Relaxed structures from a DFT study of O on C's site next to O on C's site in SiC (P63mc); 4H polytype, on the hexagonal site of C and the hexagonal site of C

They can include metastable forms, forms that only their symmetry keeps from distorting, and reference structures, such as a clean host or a free molecule. Many lattices were held, and may come from another functional. Learned potentials proposed many of the starting structures, and made any amorphous part.

A supercell with the defect (78 C, 2 O and 80 Si atoms, charge +1, net moment 1 μB), relaxed in HSE06:
160
Lattice="-6.1558 10.6622 0 7.6948 -2.6655 -10.0772 -12.3116 -5.3311 0" pbc="T T T"
Si -6.136 -5.347 -10.075
Si -3.061 -5.325 -10.076
Si -4.652 -2.626 -10.073
Si 0.015 -0.013 -10.076
Si 3.088 -0.011 -10.076
Si -10.717 2.632 -10.07
Si 1.512 2.615 -10.072
Si -1.513 2.68 -10.074
Si -7.536 2.8 -10.051
Si 0.044 5.321 -10.073
Si 3.109 5.15 -9.991
Si -6.842 -0.138 -9.931
C -6.154 -5.334 -8.184
C -3.08 -5.326 -8.19
C -7.713 -2.676 -8.178
C -4.635 -2.656 -8.192
C -1.554 -2.655 -8.197
C 1.541 -2.66 -8.187
C 4.625 -2.666 -8.186
C -6.222 -0.004 -8.169
C -3.115 0.024 -8.229
C -0.009 -0.004 -8.187
C 3.076 -0.005 -8.183
C -4.622 2.642 -8.234
C -10.764 2.661 -8.184
C -7.688 2.665 -8.198
C -1.539 2.667 -8.188
C 1.524 2.651 -8.176
C -6.156 5.347 -8.196
C -3.077 5.334 -8.193
C -0.006 5.326 -8.182
C -9.292 -0.034 -8.102
Si -4.616 -6.222 -7.559
Si -6.168 -3.558 -7.555
Si -3.089 -3.545 -7.564
Si -0.007 -3.542 -7.564
Si -4.658 -0.879 -7.585
Si -1.553 -0.884 -7.569
Si 1.536 -0.889 -7.553
Si 4.618 -0.892 -7.556
Si -9.244 1.761 -7.556
Si -6.167 1.768 -7.562
Si -3.078 1.786 -7.564
Si -4.621 4.449 -7.578
Si -1.543 4.445 -7.557
Si -7.698 4.455 -7.561
Si -3.073 7.112 -7.558
Si 0.004 7.102 -7.556
Si -7.745 -0.91 -7.494
Si -0.007 1.768 -7.547
Si 3.063 1.766 -7.546
Si 1.5 4.423 -7.516
C -7.692 -6.22 -5.655
C -6.16 -3.552 -5.655
C -3.083 -3.55 -5.669
C -4.626 -0.88 -5.682
C -1.55 -0.885 -5.673
C 1.537 -0.892 -5.659
C -12.308 1.772 -5.656
C -9.232 1.775 -5.658
C -6.156 1.779 -5.671
C -3.083 1.779 -5.673
C -0.007 1.768 -5.653
C -10.774 4.444 -5.661
C -7.7 4.441 -5.673
C -4.621 4.437 -5.683
C -1.545 4.439 -5.662
C -6.168 7.105 -5.681
C -3.07 7.107 -5.658
C -9.241 -3.559 -5.649
C -10.795 -0.902 -5.626
C -7.708 -0.896 -5.623
Si -6.16 5.329 -5.055
Si -4.625 7.986 -5.063
Si -6.154 -5.328 -5.044
Si -7.701 -2.668 -5.027
Si -4.617 -2.655 -5.048
Si -1.54 -2.663 -5.045
Si -9.25 -0.003 -5.028
Si -6.159 0.004 -5.04
Si -3.084 0.003 -5.046
Si -0.002 -0.006 -5.036
Si 3.079 -0.006 -5.035
Si -13.839 2.669 -5.037
Si -10.77 2.667 -5.048
Si -7.693 2.666 -5.046
Si -4.618 2.667 -5.044
Si -1.541 2.663 -5.038
Si 1.53 2.655 -5.021
Si -9.232 5.336 -5.048
Si -3.081 5.326 -5.045
Si -0.013 5.326 -5.025
C -4.607 -2.652 -3.155
C -6.15 0.011 -3.152
C -3.069 0.003 -3.154
C -7.69 2.664 -3.157
C -4.611 2.666 -3.155
C -9.226 5.336 -3.156
C -6.161 5.317 -3.168
C -3.08 5.327 -3.155
C -7.683 7.997 -3.15
C -4.634 7.96 -3.189
C -9.217 -5.334 -3.133
C -10.771 -2.674 -3.132
C -7.691 -2.651 -3.147
C -12.325 0.003 -3.133
C -9.243 0.009 -3.14
C 0.014 -0.014 -3.142
C -13.816 2.676 -3.112
C -10.766 2.675 -3.139
C -1.534 2.659 -3.149
C -12.301 5.345 -3.128
Si -15.412 3.524 -2.613
Si -12.273 3.583 -2.566
Si -10.758 -4.453 -2.514
Si -7.684 -4.412 -2.521
Si -12.311 -1.779 -2.516
Si -9.235 -1.769 -2.519
Si -6.143 -1.759 -2.523
Si -3.059 -1.77 -2.523
Si -13.867 0.891 -2.508
Si -10.783 0.892 -2.525
Si -7.693 0.892 -2.522
Si -4.605 0.892 -2.521
Si -1.522 0.881 -2.518
Si -6.151 3.547 -2.524
Si -3.07 3.547 -2.522
Si -9.21 3.564 -2.529
Si -10.746 6.242 -2.528
Si -7.682 6.22 -2.526
Si -4.628 6.193 -2.525
Si -6.131 8.868 -2.512
O -11.982 3.729 -0.755
C -10.698 -4.481 -0.618
C -12.305 -1.76 -0.62
C -9.231 -1.747 -0.625
C -6.11 -1.728 -0.628
C -13.912 0.927 -0.626
C -10.807 0.942 -0.632
C -7.695 0.888 -0.625
C -4.589 0.892 -0.624
C -1.488 0.871 -0.62
C -6.156 3.52 -0.625
C -3.06 3.522 -0.623
C -9.2 3.568 -0.63
O -14.472 4.049 -0.559
C -4.668 6.101 -0.637
C -10.734 6.245 -0.63
C -7.681 6.215 -0.627
C -13.756 6.363 -0.634
C -6.063 8.847 -0.609
C -9.188 8.89 -0.625
Si -7.651 -2.568 -0.003
Si -9.245 0.024 -0.004
Si -6.133 0.026 -0.001
Si -3.046 0.001 -0.001
Si -10.699 2.689 -0.015
Si -3.113 5.277 0
Si -12.268 5.423 -0.02
Si -10.74 8.027 -0.003
